Relaxed point defects in Nb2WSi2 (P4/mbm)

Each is one defect in a periodic cell, named by the atoms that it adds and removes. Nearby atoms may have rearranged, and its site needn't be the most stable one. Unless it was free, the lattice is the bulk crystal's, which may come from another functional.

One interstitial O atom (Nb8OSi8W4), relaxed in r2SCAN with the lattice free:
21
Lattice="0 0 -7.158 -6.6046 -0.0102 3.579 0.0102 6.6103 -3.579" pbc="T T T"
W -0.014 6.577 -8.805
Nb -1.115 2.172 -7.159
Nb -2.203 5.447 -7.159
W -0.014 6.577 -5.513
Si -2.461 0.833 -5.356
W -3.269 3.27 -5.377
Si -0.851 4.16 -5.358
Si -4.166 5.709 -5.36
O -6.442 0.475 -3.58
Nb -4.441 1.131 -3.58
Nb -1.087 2.149 -3.58
Nb -5.483 4.37 -3.58
Nb -2.262 5.411 -3.58
Si -2.461 0.833 -1.804
W -3.269 3.27 -1.783
Si -0.851 4.16 -1.802
Si -4.166 5.709 -1.8
Si -5.709 2.478 -1.742
Nb -4.43 1.097 -0.001
Nb -5.447 4.363 -0.001
Si -5.709 2.478 1.74
